Relaxed point defects in SrSiO3 (P21/c)

Each is one defect in a periodic cell, named by the atoms that it adds and removes. Nearby atoms may have rearranged, and its site needn't be the most stable one. Unless it was free, the lattice is the bulk crystal's, which may come from another functional.

One interstitial C atom (CO48Si16Sr16, charge -2), loosely relaxed in r2SCAN:
81
Lattice="7.4762 -6.0792 0.011 7.4762 6.0792 0.011 1.3358 0 12.0194" pbc="T T T"
O 9.694 2.662 0.447
O 9.592 -3.518 0.62
O 10.22 -0.886 0.587
O 2.829 -0.818 0.597
Si 5.709 -2.347 0.765
C 6.817 -3.713 0.863
O 6.27 -0.849 0.999
Si 5.736 3.557 1.074
O 6.396 5.007 1.252
Sr 8.385 0.554 1.423
Si 10.261 3.878 1.398
Si 10.152 -2.219 1.459
Sr 0.934 0.289 1.698
O 6.578 2.341 1.688
O 4.364 -2.596 1.817
Sr 4.541 0.701 1.827
Sr 12.224 0.747 1.813
O 11.729 -2.659 1.882
O 6.942 -4.06 2.283
O 9.373 -1.956 2.835
O 9.414 4.03 2.753
O 10.164 1.043 3.191
O 2.638 1.07 3.337
O 7.736 0.585 4.045
Sr 7.382 -2.529 4.106
Sr 7.383 3.56 4.092
O 5.484 -0.708 4.17
O 7.764 -5.769 4.29
O 12.925 -0.816 4.281
Sr 3.693 -2.455 4.489
Sr 11.07 -2.494 4.526
Si 9.322 0.892 4.533
Si 1.818 0.874 4.691
O 5.514 1.968 4.724
Si 6.238 0.538 4.822
O 12.974 1.871 4.799
Si 13.679 0.435 4.93
O 9.289 2.233 5.405
O 2.46 -0.395 5.525
O 9.763 -0.407 5.467
O 9.19 -3.879 5.576
O 6.641 0.387 6.425
O 6.934 -2.248 6.511
O 13.973 0.302 6.557
O 7.2 3.814 6.599
Si 2.741 -0.569 7.142
Si 10.115 -0.591 7.087
O 3.407 -2.024 7.231
O 10.88 -1.995 7.224
Si 7.011 -0.925 7.378
Si 14.591 -0.917 7.472
Sr 12.737 2.342 7.482
Sr 5.336 2.4 7.501
O 10.835 0.675 7.735
O 8.617 -0.678 7.847
O 3.516 0.657 7.806
Sr 9.053 2.492 7.919
O 8.695 5.572 7.879
Sr 9.248 -3.651 8.379
O 6.153 -0.904 8.711
O 13.771 -1.034 8.823
O 6.98 -4.041 9.232
O 7.144 1.979 9.265
O 4.713 2.76 9.829
O 11.938 2.546 9.942
Sr 11.656 -0.857 10.156
Sr 4.204 -0.353 10.177
O 9.735 3.811 10.335
Sr 7.854 -0.344 10.418
Si 6.01 -3.863 10.494
Si 6.107 2.29 10.477
O 9.434 -2.314 10.612
Sr 15.359 -0.485 10.62
O 9.723 -4.953 10.772
O 9.85 1.087 10.809
Si 10.542 2.536 10.868
O 6.331 -2.421 11.277
O 13.337 0.861 11.341
O 5.982 0.963 11.383
O 6.703 3.489 11.485
Si 9.543 -3.572 11.649

One interstitial C atom (CO48Si16Sr16, charge -1, atomic moments summing to 0.6 μB), loosely relaxed in r2SCAN:
81
Lattice="7.4762 -6.0792 0.011 7.4762 6.0792 0.011 1.3358 0 12.0194" pbc="T T T"
O 9.709 2.616 0.464
O 9.685 -3.46 0.584
O 2.899 -0.867 0.598
O 10.269 -0.819 0.594
Si 5.653 -2.244 0.772
C 6.968 -3.455 0.94
O 6.235 -0.77 0.985
Si 5.756 3.58 1.08
O 6.44 5.018 1.242
Sr 8.36 0.571 1.436
Si 10.275 3.835 1.406
Si 10.188 -2.161 1.458
Sr 1.005 0.217 1.653
O 6.576 2.354 1.696
O 4.382 -2.66 1.814
Sr 4.526 0.768 1.836
O 11.757 -2.582 1.916
Sr 12.156 0.639 1.933
O 6.95 -4.106 2.134
O 9.418 4.022 2.748
O 9.351 -1.944 2.807
O 10.127 1.055 3.205
O 2.617 1.074 3.326
O 7.704 0.57 4.043
Sr 7.367 -2.548 4.114
Sr 7.355 3.541 4.087
O 7.74 -5.743 4.25
O 5.47 -0.749 4.162
O 12.904 -0.799 4.259
Sr 3.661 -2.456 4.521
Sr 11.054 -2.486 4.535
Si 9.278 0.896 4.542
Si 1.797 0.873 4.677
O 5.469 1.936 4.693
O 12.971 1.878 4.747
Si 6.204 0.513 4.809
Si 13.668 0.441 4.919
O 9.236 2.239 5.41
O 2.413 -0.394 5.53
O 9.739 -0.401 5.465
O 9.171 -3.875 5.559
O 6.596 0.364 6.415
O 6.975 -2.28 6.531
O 13.97 0.321 6.542
O 7.112 3.807 6.586
Si 2.704 -0.58 7.146
Si 10.098 -0.567 7.082
O 3.406 -2.019 7.22
O 10.862 -1.974 7.222
Si 6.998 -0.932 7.371
Si 14.539 -0.925 7.459
Sr 12.722 2.345 7.517
Sr 5.292 2.37 7.507
O 10.818 0.697 7.728
O 8.599 -0.658 7.847
O 3.437 0.663 7.832
Sr 9.028 2.506 7.899
O 8.656 5.502 7.881
Sr 9.151 -3.596 8.191
O 6.132 -0.922 8.701
O 13.72 -1 8.816
O 7.013 -4.044 9.216
O 7.134 2.004 9.27
O 4.693 2.747 9.845
O 12.007 2.359 10.011
Sr 11.629 -0.873 10.13
Sr 4.206 -0.343 10.183
O 9.835 3.764 10.305
Sr 7.849 -0.32 10.39
Si 6.11 -3.873 10.521
Si 6.096 2.292 10.488
Sr 7.928 5.495 10.549
O 9.473 -2.331 10.575
O 9.844 1.048 10.832
Si 10.584 2.471 10.88
O 9.699 -5.04 10.989
O 6.365 -2.397 11.265
O 5.977 0.96 11.382
O 13.673 0.961 11.522
O 6.691 3.492 11.499
Si 9.647 -3.546 11.626

One interstitial C atom (CO48Si16Sr16, charge +1, atomic moments summing to 0.6 μB), loosely relaxed in r2SCAN:
81
Lattice="7.4762 -6.0792 0.011 7.4762 6.0792 0.011 1.3358 0 12.0194" pbc="T T T"
O 9.599 -3.38 0.501
O 2.691 -0.809 0.516
O 10.325 -0.76 0.472
O 9.628 2.648 0.539
C 6.319 -3.772 0.833
Si 5.507 -2.157 0.792
O 6.365 -0.862 1.052
Si 5.776 3.568 1.077
O 6.477 5.002 1.185
Si 10.169 -2.094 1.356
Si 10.109 3.954 1.423
Sr 8.344 0.587 1.493
Sr 0.959 0.465 1.552
O 4.242 -2.39 1.843
O 6.527 2.333 1.751
O 11.734 -2.505 1.86
Sr 4.563 0.7 1.943
O 6.507 -4.249 2.033
Sr 12.019 0.359 2.148
O 9.322 -1.866 2.696
O 9.289 4.146 2.774
O 10.062 1.152 3.243
O 2.585 1.115 3.269
Sr 7.319 -2.523 4.072
O 7.671 0.545 4.1
Sr 7.321 3.595 4.131
O 7.688 -5.615 4.22
O 5.424 -0.728 4.159
O 12.878 -0.737 4.323
Sr 11.022 -2.474 4.497
Sr 3.587 -2.444 4.493
Si 1.775 0.901 4.629
Si 9.229 0.937 4.585
O 5.435 1.951 4.735
Si 6.159 0.519 4.84
O 12.935 1.936 4.848
Si 13.657 0.507 4.978
O 9.194 -3.824 5.484
O 2.345 -0.365 5.514
O 9.78 -0.354 5.463
O 9.163 2.266 5.466
O 7.103 -2.285 6.515
O 6.506 0.342 6.451
O 14.015 0.365 6.596
O 7.056 3.831 6.638
Si 2.701 -0.558 7.121
Si 10.118 -0.512 7.077
O 3.419 -1.991 7.193
O 10.855 -1.932 7.252
Si 7.035 -0.933 7.353
Si 14.545 -0.905 7.511
Sr 5.236 2.387 7.46
Sr 12.741 2.416 7.535
O 8.605 -0.531 7.822
O 3.434 0.696 7.79
O 10.856 0.732 7.766
Sr 9.011 -3.584 7.945
Sr 8.987 2.523 7.92
O 8.676 5.478 7.913
O 6.199 -1.095 8.695
O 13.773 -0.976 8.909
O 6.962 1.976 9.227
O 7.06 -4.1 9.316
Sr 11.596 -0.645 9.938
Sr 4.302 -0.515 10.097
O 4.566 2.667 10.116
O 10.033 3.668 10.199
O 9.699 -2.327 10.277
O 12.148 1.992 10.312
Sr 7.921 -0.41 10.372
Sr 8.109 5.457 10.549
Si 6.255 -3.775 10.624
Si 6.123 2.21 10.571
O 9.918 -5.012 10.768
Si 10.533 -3.542 10.915
O 9.789 1.033 10.874
Si 10.627 2.39 10.956
O 6.267 -2.236 11.244
O 6.019 0.877 11.44
O 6.752 3.435 11.481
O 14.307 1.421 11.952

One interstitial C atom (CO48Si16Sr16, charge +3, atomic moments summing to 0.7 μB), loosely relaxed in r2SCAN:
81
Lattice="7.4762 -6.0792 0.011 7.4762 6.0792 0.011 1.3358 0 12.0194" pbc="T T T"
O 9.528 2.776 0.427
O 2.912 -0.743 0.504
O 9.495 -3.547 0.667
Sr 7.899 0.832 0.996
Si 5.799 -2.615 1.121
O 10.037 -0.664 1.141
Si 5.664 3.573 1.17
O 13.745 -1.036 1.276
Si 10.207 3.972 1.339
O 6.484 -1.197 1.397
Sr 0.749 0.351 1.417
O 6.57 -3.856 1.767
O 4.244 -2.663 1.825
Sr 12.101 0.652 1.913
O 6.532 2.455 1.906
O 11.689 -2.771 2.011
Sr 4.693 0.397 1.998
Si 10.132 -3.125 2.054
C 9.481 -0.678 2.311
O 9.37 4.252 2.684
O 9.439 -1.926 2.972
O 2.482 1.596 3.033
O 9.915 0.375 3.178
Sr 7.36 3.622 4.025
O 7.708 -5.314 4.094
Sr 7.157 -2.366 4.091
O 12.968 -0.611 4.125
O 7.565 0.389 4.199
O 5.265 -0.63 4.308
Sr 3.544 -2.344 4.508
Si 9.227 -4.875 4.554
Si 9.109 0.73 4.612
O 12.854 2.037 4.712
Si 13.648 0.649 4.833
O 5.456 2.026 4.845
Sr 11.315 -2.231 4.889
Si 6.081 0.567 4.991
O 9.244 2.208 5.127
O 2.412 -0.075 5.315
O 9.256 -3.555 5.409
O 9.729 -0.376 5.626
O 13.953 0.425 6.441
O 7.017 -2.219 6.54
O 7.114 3.869 6.484
O 6.511 0.41 6.586
O 3.314 -1.867 7.024
Si 2.672 -0.395 6.963
Si 10.104 -0.494 7.239
Si 14.529 -0.845 7.331
O 10.915 -1.876 7.384
Si 7.009 -0.911 7.448
Sr 12.699 2.468 7.52
O 3.435 0.79 7.722
Sr 5.317 2.469 7.682
O 8.628 5.68 7.701
O 10.818 0.799 7.836
Sr 8.994 -3.567 7.944
O 8.598 -0.62 7.949
Sr 8.965 2.579 7.862
O 13.725 -1.053 8.698
O 6.203 -1.077 8.813
O 7.019 -4.123 9.232
O 7.063 2.006 9.312
Sr 4.168 -0.574 9.976
Sr 11.765 -0.574 10.057
O 12.127 2.643 10.125
O 9.784 3.74 10.123
O 10.041 -2.421 10.33
Sr 8.046 -0.805 10.421
O 4.692 2.069 10.411
Sr 7.913 5.462 10.434
Si 6.185 -3.952 10.579
O 9.971 1.068 10.701
Si 6.35 2.034 10.733
Si 10.606 2.545 10.809
O 9.787 -5.094 10.891
Si 10.626 -3.733 11.029
O 13.483 0.764 11.421
O 6.823 -2.749 11.523
O 6.628 3.43 11.585
O 6.743 0.82 11.7

One interstitial P atom (O48PSi16Sr16, charge -3), loosely relaxed in r2SCAN:
81
Lattice="7.4762 -6.0792 0.011 7.4762 6.0792 0.011 1.3358 0 12.0194" pbc="T T T"
O 9.559 -3.532 0.514
O 10.15 -0.885 0.471
O 9.681 2.65 0.49
O 2.669 -0.773 0.579
O 6.481 4.99 0.782
Si 5.785 3.562 0.913
Si 5.761 -2.452 1.037
O 6.438 -1.002 1.088
Si 10.139 -2.226 1.339
Si 10.157 3.949 1.411
Sr 8.347 0.528 1.46
O 6.577 2.329 1.579
O 6.536 -3.678 1.674
O 11.735 -2.634 1.666
Sr 11.951 0.737 1.659
O 4.27 -2.48 1.833
Sr 4.623 0.628 1.758
Sr 8.259 -5.546 1.909
O 9.341 -2.054 2.712
O 9.354 4.002 2.778
O 10.084 0.854 3.239
O 2.974 1.005 3.316
P 13.545 -0.581 3.518
Sr 7.3 -2.587 4.114
O 7.678 0.498 4.074
O 5.436 -0.798 4.167
Sr 7.502 3.269 4.154
O 8.143 -4.716 4.311
Sr 11.26 -2.275 4.261
Sr 3.573 -2.385 4.558
Si 9.269 0.73 4.609
Si 2.181 1.116 4.712
O 5.515 1.901 4.689
Si 6.165 0.451 4.835
O 12.729 2.05 5.141
Si 13.121 0.468 5.27
O 9.303 2.093 5.45
O 9.561 -0.545 5.589
O 2.373 -0.335 5.555
O 10.186 -3.829 5.745
O 11.911 -0.45 5.951
O 6.483 0.293 6.443
O 7.099 3.806 6.544
O 7.292 -2.253 6.581
O 14.186 0.458 6.594
Si 10.565 -0.452 6.992
O 3.349 -2.045 7.206
Si 2.676 -0.589 7.158
Sr 5.071 2.443 7.285
Si 7.157 -0.88 7.42
Si 14.552 -0.917 7.413
Sr 5.3 -3.505 7.554
O 10.812 -1.861 7.738
Sr 9.05 -3.541 7.928
O 3.46 0.575 7.922
O 10.894 0.861 7.897
Sr 8.929 2.359 7.912
O 8.659 5.43 7.917
O 8.594 -0.336 7.967
O 6.192 -1.145 8.694
O 13.705 -1.074 8.758
O 6.808 1.933 9.051
O 7.04 -4.04 9.216
Sr 11.62 -0.686 9.945
Sr 4.215 -0.611 10.066
O 4.482 2.564 10.108
O 12.063 2.599 10.111
O 9.769 3.707 10.265
O 9.656 -2.373 10.401
Sr 7.954 -0.58 10.396
Si 6.058 2.108 10.439
Sr 7.972 5.495 10.439
Si 6.153 -3.917 10.52
O 9.834 -5.067 10.705
O 9.878 1.05 10.839
Si 10.479 -3.631 10.933
Si 10.577 2.491 10.9
O 6.023 0.746 11.285
O 13.508 0.778 11.296
O 6.708 3.307 11.333
O 6.656 -2.665 11.474

One interstitial P atom (O48PSi16Sr16, charge -1), loosely relaxed in r2SCAN:
81
Lattice="7.4762 -6.0792 0.011 7.4762 6.0792 0.011 1.3358 0 12.0194" pbc="T T T"
O 9.292 -3.453 0.496
O 10.136 -0.888 0.52
O 9.663 2.647 0.518
O 2.516 -0.76 0.56
O 13.71 -1.024 0.936
Si 5.723 -2.429 1.088
O 6.424 -0.992 1.12
Si 5.647 3.525 1.11
Si 10.03 -2.248 1.36
Si 10.071 3.984 1.43
Sr 8.278 0.564 1.518
O 11.538 -2.909 1.628
Sr 11.741 0.892 1.567
Sr 8.131 -5.546 1.723
O 6.52 2.296 1.686
O 6.439 -3.657 1.801
O 4.206 -2.37 1.838
Sr 4.528 0.579 1.855
O 9.276 -2.023 2.753
O 9.293 4.041 2.814
P 13.248 -0.865 3.042
O 10.017 1.048 3.24
O 2.622 1.006 3.262
Sr 7.351 -2.565 4.138
O 5.44 -0.801 4.233
O 7.691 0.485 4.211
O 7.753 -5.226 4.327
Sr 7.438 3.341 4.255
Sr 11.151 -2.427 4.351
Sr 3.596 -2.477 4.518
Si 9.295 0.814 4.638
Si 1.898 0.962 4.68
O 5.452 1.886 4.792
Si 6.155 0.451 4.92
O 12.986 -0.867 4.996
O 12.898 1.943 4.981
Si 13.743 0.576 5.072
O 9.522 -3.786 5.55
O 9.847 -0.468 5.515
O 2.319 -0.379 5.55
O 9.305 2.128 5.542
O 6.476 0.313 6.534
O 7.204 -2.258 6.582
O 14.283 0.486 6.671
O 7.285 3.809 6.671
O 3.423 -2.006 7.222
Si 2.736 -0.56 7.151
Si 10.171 -0.535 7.153
O 10.853 -1.947 7.443
Si 7.085 -0.919 7.444
Si 14.658 -0.894 7.494
Sr 12.753 2.447 7.51
Sr 5.257 2.493 7.457
O 3.532 0.671 7.782
O 10.94 0.721 7.785
O 8.638 -0.429 7.868
Sr 9.04 -3.664 7.972
Sr 9.014 2.447 8.016
O 8.755 5.512 7.999
O 6.257 -1.108 8.79
O 13.75 -1.076 8.79
O 7.002 -3.996 9.185
O 6.911 1.915 9.206
Sr 11.694 -0.672 10.015
Sr 4.205 -0.578 10.068
O 12.055 2.646 10.113
O 9.702 -2.333 10.225
O 4.529 2.58 10.193
O 9.76 3.722 10.296
Si 6.144 -3.893 10.505
Sr 7.961 -0.569 10.49
Sr 7.958 5.443 10.533
O 9.799 -5.022 10.615
Si 6.103 2.102 10.575
O 9.915 1.052 10.797
Si 10.449 -3.588 10.882
Si 10.58 2.506 10.919
O 13.481 0.778 11.241
O 6.003 0.724 11.388
O 6.679 -2.7 11.518
O 6.748 3.304 11.462

One interstitial P atom (O48PSi16Sr16, charge +1), loosely relaxed in r2SCAN:
81
Lattice="7.4762 -6.0792 0.011 7.4762 6.0792 0.011 1.3358 0 12.0194" pbc="T T T"
O 11.856 1.283 0.047
O 10.1 -0.847 0.383
O 9.483 -3.383 0.51
O 9.477 2.74 0.51
O 2.727 -0.792 0.575
Si 5.775 -2.448 1.137
O 6.455 -0.999 1.221
Si 5.774 3.553 1.156
Si 10.105 -2.181 1.413
Si 10.138 3.942 1.444
Sr 0.877 0.559 1.512
Sr 8.286 0.66 1.512
O 6.594 4.897 1.479
O 6.586 -3.656 1.811
O 11.662 -2.577 1.815
O 4.253 -2.522 1.863
Sr 4.568 0.545 1.929
O 6.442 2.266 1.856
Sr 12.312 0.737 2.445
O 9.309 -1.841 2.727
O 9.367 4.112 2.827
O 2.57 1.133 3.238
O 10.051 1.067 3.189
Sr 7.309 3.59 4.021
Sr 7.351 -2.456 4.117
O 7.634 0.569 4.115
O 7.687 -5.615 4.2
O 5.407 -0.732 4.223
O 12.889 -0.75 4.446
Sr 11.055 -2.499 4.48
Sr 3.588 -2.428 4.549
Si 9.221 0.9 4.542
Si 1.782 0.906 4.609
O 12.973 1.918 4.802
O 5.418 1.95 4.836
Si 6.139 0.52 4.898
Si 13.699 0.499 5.04
O 9.697 -0.45 5.384
O 9.233 2.206 5.445
O 9.186 -3.828 5.477
O 2.371 -0.34 5.516
O 6.494 0.303 6.511
O 7.181 3.825 6.486
O 7.116 -2.312 6.614
O 14.084 0.407 6.637
Si 10.08 -0.542 6.977
Si 2.719 -0.538 7.128
O 3.424 -1.977 7.218
O 10.8 -1.966 7.21
Si 7.058 -0.941 7.434
Si 7.115 5.114 7.41
Sr 5.278 2.43 7.472
O 10.891 0.713 7.573
Sr 12.722 2.438 7.603
O 8.631 -0.49 7.83
O 3.448 0.708 7.82
Sr 8.991 2.46 7.904
O 8.679 5.506 7.896
Sr 8.93 -3.68 7.971
O 13.73 -1.229 8.729
O 6.283 -1.161 8.813
O 6.975 1.92 9.232
O 6.918 -4.411 9.544
Sr 11.454 -0.789 9.519
Sr 4.274 -0.577 10.105
O 9.704 -2.443 10.182
O 4.611 2.609 10.213
O 12.054 2.659 10.179
O 9.762 3.739 10.191
Sr 8.024 5.411 10.412
Sr 7.984 -0.545 10.524
Si 6.192 2.133 10.609
Si 6.065 -3.83 10.746
O 9.93 1.054 10.739
O 9.9 -5.073 10.81
Si 10.54 -3.606 10.903
Si 10.525 2.533 10.908
O 6.077 0.778 11.447
O 6.771 -2.585 11.523
O 6.902 3.302 11.542
P 12.986 -0.363 11.874

One interstitial P atom (O48PSi16Sr16, charge +3), loosely relaxed in r2SCAN:
81
Lattice="7.4762 -6.0792 0.011 7.4762 6.0792 0.011 1.3358 0 12.0194" pbc="T T T"
O 2.811 -1.119 0.004
P 3.021 0.435 0.148
O 9.483 2.612 0.501
O 9.421 -3.249 0.6
O 10.207 -0.75 0.571
Si 5.654 -2.42 1.094
O 6.386 5.038 1.143
O 6.243 -0.923 1.162
Si 5.753 3.568 1.177
Si 10.073 3.871 1.324
Si 10.128 -2.046 1.495
Sr 8.286 0.558 1.554
Sr 8.073 -5.406 1.807
O 6.433 -3.61 1.827
O 4.13 -2.471 1.829
O 11.687 -2.558 1.872
Sr 11.988 0.603 1.932
O 6.551 2.408 1.933
Sr 4.753 0.786 2.544
O 9.227 4.441 2.522
O 9.334 -1.814 2.853
O 10.016 1.227 3.224
O 2.519 1.184 3.265
Sr 7.316 -2.471 4.126
Sr 7.343 3.618 4.131
O 7.63 -5.4 4.236
O 12.908 -0.675 4.164
O 7.692 0.497 4.226
O 5.436 -0.737 4.397
Sr 3.569 -2.423 4.462
Sr 11.067 -2.342 4.578
Si 1.752 0.996 4.644
Si 9.263 0.967 4.612
O 5.459 1.915 4.812
Si 13.572 0.555 4.944
O 12.85 1.985 4.864
Si 6.226 0.51 5.038
O 9.181 2.331 5.443
O 9.258 -3.765 5.53
O 2.249 -0.358 5.451
O 9.874 -0.26 5.529
O 7.135 -2.233 6.541
O 13.886 0.303 6.555
O 6.564 0.403 6.64
O 7.047 3.793 6.583
Si 2.568 -0.507 7.056
Si 10.19 -0.484 7.145
O 3.333 -1.92 7.24
O 10.891 -1.921 7.257
Si 7.126 -0.926 7.445
Si 14.474 -0.947 7.459
Sr 5.175 2.446 7.476
Sr 12.731 2.4 7.457
O 3.335 0.716 7.774
Sr 8.932 -3.538 7.907
O 8.684 -0.541 7.905
O 10.908 0.757 7.852
Sr 8.916 2.442 7.902
O 8.572 5.556 7.86
O 6.334 -1.191 8.802
O 13.726 -1.173 8.856
O 6.962 -4.164 9.238
O 6.895 1.816 9.259
Sr 4.138 -1.011 9.452
Sr 11.741 -0.476 10.068
O 9.553 -2.646 10.24
O 12.019 2.452 10.173
O 9.699 3.621 10.201
O 12.087 -3.208 10.263
Sr 7.97 -0.673 10.513
Si 6.101 2.215 10.54
Sr 7.925 5.403 10.536
Si 6.154 -3.966 10.597
O 9.796 0.964 10.835
Si 10.482 2.407 10.893
Si 10.632 -3.46 11.014
O 3.127 0.898 11.112
O 5.645 0.719 11.255
O 6.665 -2.683 11.509
O 13.617 0.777 11.481
O 6.842 3.166 11.599

One interstitial P atom (O48PSi16Sr16, charge -2, atomic moments summing to 0.5 μB), loosely relaxed in r2SCAN:
81
Lattice="7.4762 -6.0792 0.011 7.4762 6.0792 0.011 1.3358 0 12.0194" pbc="T T T"
O 9.669 -3.518 0.493
O 10.134 -0.861 0.484
O 9.696 2.625 0.501
O 2.711 -0.81 0.553
O 6.498 5 0.818
Si 5.779 3.582 0.957
Si 5.774 -2.476 1.055
O 6.455 -1.029 1.112
Si 10.151 -2.196 1.36
Si 10.174 3.928 1.413
Sr 8.332 0.536 1.476
Sr 8.295 -5.531 1.636
Sr 11.927 0.718 1.625
O 6.553 2.344 1.627
O 6.536 -3.726 1.659
O 11.756 -2.509 1.765
Sr 4.643 0.59 1.792
O 4.282 -2.5 1.858
O 9.322 -2.083 2.719
O 9.35 4 2.769
O 10.105 0.819 3.239
O 2.89 0.985 3.255
P 13.55 -0.52 3.59
O 7.921 -5.06 4.034
O 7.671 0.592 4.072
Sr 7.377 -2.694 4.205
O 5.488 -0.799 4.213
Sr 7.521 3.245 4.165
Sr 11.185 -2.366 4.347
Sr 3.591 -2.355 4.548
Si 9.276 0.738 4.603
Si 1.964 1.008 4.564
O 5.463 1.906 4.764
Si 6.182 0.473 4.874
O 12.725 2.091 5.189
Si 13.059 0.516 5.355
O 9.351 2.1 5.446
O 9.628 -3.764 5.5
O 2.299 -0.331 5.513
O 9.504 -0.556 5.572
O 11.845 -0.436 5.894
O 6.567 0.349 6.473
O 7.167 3.844 6.535
O 7.253 -2.237 6.611
O 14.151 0.484 6.632
Si 10.487 -0.474 6.996
Si 2.664 -0.518 7.117
O 3.356 -1.96 7.212
Si 7.196 -0.857 7.433
Si 14.577 -0.894 7.422
Sr 5.212 2.486 7.417
Sr 5.286 -3.436 7.594
O 10.831 -1.928 7.628
O 3.453 0.692 7.8
Sr 9.035 -3.548 7.899
O 10.923 0.826 7.888
Sr 9 2.376 7.923
O 8.667 5.522 7.923
O 8.682 -0.384 7.952
O 6.239 -1.072 8.719
O 13.718 -1.128 8.749
O 6.93 1.944 9.132
O 7.046 -4.026 9.218
Sr 11.634 -0.669 9.938
Sr 4.232 -0.59 10.052
O 4.532 2.465 10.072
O 12.075 2.614 10.119
O 9.783 3.719 10.28
O 9.729 -2.393 10.372
Sr 7.998 -0.604 10.427
Sr 7.973 5.474 10.442
Si 6.164 -3.917 10.526
Si 6.114 2.084 10.489
O 9.853 -5.085 10.797
O 9.892 1.055 10.825
Si 10.54 -3.648 10.923
Si 10.588 2.495 10.909
O 6.085 0.727 11.332
O 13.511 0.764 11.278
O 6.651 3.328 11.398
O 6.67 -2.676 11.489

One interstitial P atom (O48PSi16Sr16, atomic moments summing to 0.5 μB), relaxed in r2SCAN:
81
Lattice="7.4762 -6.0792 0.011 7.4762 6.0792 0.011 1.3358 0 12.0194" pbc="T T T"
O 9.714 2.726 0.538
O 9.533 -3.397 0.561
O 2.904 -0.776 0.617
O 10.376 -0.858 0.672
Si 5.763 3.513 1.095
Si 5.746 -2.592 1.269
O 6.422 4.965 1.266
O 6.448 -1.163 1.35
Si 10.197 -2.208 1.486
Sr 0.881 0.508 1.519
Si 10.223 3.973 1.499
Sr 8.362 0.462 1.575
O 6.59 2.289 1.71
O 6.532 -3.841 1.872
O 11.749 -2.713 1.906
Sr 12.075 0.536 1.945
Sr 4.651 0.58 1.915
O 4.257 -2.581 2.041
O 9.368 -1.987 2.831
O 9.311 4.173 2.787
O 10.095 1.039 3.247
O 2.62 1.05 3.217
Sr 7.289 3.647 4.017
O 7.679 -5.511 4.142
Sr 7.325 -2.478 4.085
O 7.675 0.486 4.105
O 12.878 -0.657 4.244
O 5.389 -0.697 4.256
Sr 3.579 -2.41 4.538
Sr 11.081 -2.391 4.539
Si 1.79 0.928 4.569
Si 9.234 0.913 4.574
O 5.479 1.982 4.752
O 12.916 2.014 4.794
Si 6.178 0.542 4.874
Si 13.641 0.591 4.9
O 9.237 -3.799 5.43
O 9.117 2.299 5.356
O 2.297 -0.337 5.503
O 9.751 -0.315 5.543
O 7.064 -2.26 6.531
O 6.584 0.403 6.483
O 14.016 0.456 6.513
O 6.998 3.905 6.506
Si 2.637 -0.542 7.114
O 3.324 -1.991 7.187
O 10.856 -1.936 7.221
Si 10.114 -0.514 7.153
Si 7.032 -0.911 7.38
Si 14.483 -0.849 7.406
Sr 5.163 2.445 7.405
Sr 12.695 2.464 7.576
Sr 8.849 2.526 7.729
O 3.383 0.704 7.79
O 10.831 0.751 7.813
Sr 8.981 -3.576 7.878
O 8.605 -0.631 7.895
O 8.602 5.513 7.864
O 6.132 -1.045 8.684
O 13.667 -0.908 8.764
O 6.814 2.276 9.073
O 7.057 -3.946 9.331
Sr 4.309 -0.305 10.085
O 9.793 -2.479 10.176
Sr 11.765 -0.761 10.192
O 4.56 2.405 10.237
O 12.129 2.654 10.155
O 9.999 4.206 10.391
Sr 7.8 -1.088 10.482
P 9.204 1.439 10.49
Si 6.214 2.155 10.538
Sr 7.957 5.518 10.481
Si 6.156 -3.963 10.646
O 9.805 -5.065 10.955
Si 10.523 -3.639 10.978
Si 10.693 2.897 10.953
O 9.726 0.119 11.194
O 6.286 0.771 11.337
O 13.523 0.722 11.402
O 6.7 3.416 11.499
O 6.649 -2.812 11.709

One interstitial P atom (O48PSi16Sr16, charge +2, atomic moments summing to 0.6 μB), loosely relaxed in r2SCAN:
81
Lattice="7.4762 -6.0792 0.011 7.4762 6.0792 0.011 1.3358 0 12.0194" pbc="T T T"
O 9.512 -3.147 0.459
O 9.573 2.669 0.512
O 2.706 -0.811 0.571
O 10.474 -0.607 0.87
Si 5.786 3.561 1.125
Si 5.785 -2.441 1.16
O 6.452 -0.987 1.221
O 13.816 -1.009 1.259
Si 10.135 3.926 1.444
Sr 8.336 -5.497 1.52
Si 10.191 -2.16 1.534
Sr 8.276 0.68 1.536
O 6.588 -3.649 1.839
O 11.72 -2.657 1.846
O 4.253 -2.535 1.868
Sr 4.573 0.558 1.948
O 6.563 2.381 1.858
Sr 12.248 0.801 2.495
O 9.344 -1.873 2.814
O 9.317 4.101 2.8
O 2.555 1.108 3.224
O 10.012 1.15 3.217
Sr 7.342 -2.466 4.144
O 7.583 0.584 4.082
Sr 7.304 3.579 4.114
O 7.674 -5.641 4.199
O 5.374 -0.749 4.213
O 12.876 -0.753 4.421
Si 9.153 0.93 4.538
Sr 11.063 -2.512 4.552
Sr 3.554 -2.439 4.552
Si 1.77 0.886 4.599
O 5.393 1.933 4.84
O 12.959 1.904 4.8
Si 6.105 0.498 4.891
Si 13.689 0.485 5.041
O 9.612 -0.449 5.33
O 9.17 -3.848 5.465
O 2.351 -0.357 5.518
O 9.14 2.222 5.463
O 6.471 0.276 6.5
O 7.104 -2.329 6.62
O 14.061 0.391 6.642
O 7.096 3.814 6.575
Si 10.021 -0.526 6.901
O 10.776 -1.943 7.126
Si 2.705 -0.558 7.129
O 3.414 -1.995 7.21
Si 7.037 -0.957 7.436
Si 14.566 -0.95 7.478
O 10.844 0.729 7.482
Sr 5.261 2.353 7.468
Sr 12.712 2.434 7.574
O 8.615 -0.501 7.818
O 3.427 0.684 7.836
Sr 8.925 -3.68 7.926
Sr 8.973 2.474 7.905
O 8.674 5.474 7.911
O 6.267 -1.168 8.82
O 13.742 -1.132 8.83
O 6.973 1.893 9.231
Sr 11.393 -0.822 9.301
O 7.013 -4.381 9.469
O 9.715 -2.415 10.129
Sr 4.274 -0.573 10.118
O 4.612 2.616 10.176
O 12.128 2.56 10.197
O 9.817 3.659 10.212
Sr 7.966 -0.539 10.519
Sr 8.115 5.386 10.461
Si 6.18 2.124 10.597
Si 6.18 -3.843 10.69
O 10.004 0.964 10.778
O 9.924 -5.021 10.911
Si 10.554 -3.547 10.893
Si 10.596 2.455 10.918
O 6.805 -2.624 11.545
O 6.054 0.783 11.457
O 6.892 3.288 11.527
P 12.809 -0.351 11.657
O 13.453 1.086 11.936
